Relaxed point defects in Sc9Hf8Co15 (Fm-3m)

Each is one defect in a periodic cell, named by the atoms that it adds and removes. Nearby atoms may have rearranged, and its site needn't be the most stable one. Unless it was free, the lattice is the bulk crystal's, which may come from another functional.

One Sc vacancy (Co30Hf16Sc17, net moment 15.9 μB), relaxed in r2SCAN:
63
Lattice="-6.3633 -6.3633 0 6.3633 -6.3633 0 0 0 12.7265" pbc="T T T"
Co 0 -9.61 0
Co -3.247 -6.363 0
Co 0 -6.363 0
Co 3.247 -6.363 0
Co -3.182 -3.182 0
Co 3.182 -3.182 0
Co 0 -3.117 0
Sc -1.579 -7.942 1.557
Sc 1.579 -7.942 1.557
Hf -4.783 -4.783 1.572
Sc -1.579 -4.784 1.557
Sc 1.579 -4.784 1.557
Hf 4.783 -4.783 1.572
Hf -1.58 -1.58 1.572
Hf 1.58 -1.58 1.572
Co -3.182 -3.182 3.121
Co 3.182 -3.182 3.121
Co 0 0 3.112
Co 0 -9.562 3.152
Co -3.199 -6.363 3.152
Co 3.199 -6.363 3.152
Co 0 -3.164 3.152
Co 0 -6.363 3.33
Hf -1.67 -8.034 4.686
Hf 1.67 -8.034 4.686
Hf -1.67 -4.693 4.686
Hf 1.67 -4.693 4.686
Sc -4.802 -4.802 4.779
Sc 4.802 -4.802 4.779
Sc -1.561 -1.561 4.779
Sc 1.561 -1.561 4.779
Co 0 -9.395 6.363
Co -3.032 -6.363 6.363
Sc 0 -6.363 6.363
Co 3.032 -6.363 6.363
Co 0 -3.332 6.363
Co -3.182 -3.182 6.363
Co 3.182 -3.182 6.363
Co 0 0 6.363
Sc -4.802 -4.802 7.947
Sc 4.802 -4.802 7.947
Sc -1.561 -1.561 7.947
Sc 1.561 -1.561 7.947
Hf -1.67 -8.034 8.04
Hf 1.67 -8.034 8.04
Hf -1.67 -4.693 8.04
Hf 1.67 -4.693 8.04
Co 0 -6.363 9.397
Co 0 -9.562 9.574
Co -3.199 -6.363 9.574
Co 3.199 -6.363 9.574
Co -3.182 -3.182 9.605
Co 0 -3.164 9.574
Co 3.182 -3.182 9.605
Co 0 0 9.614
Sc -1.579 -7.942 11.17
Sc 1.579 -7.942 11.17
Hf -4.783 -4.783 11.155
Sc -1.579 -4.784 11.17
Sc 1.579 -4.784 11.17
Hf 4.783 -4.783 11.155
Hf -1.58 -1.58 11.155
Hf 1.58 -1.58 11.155
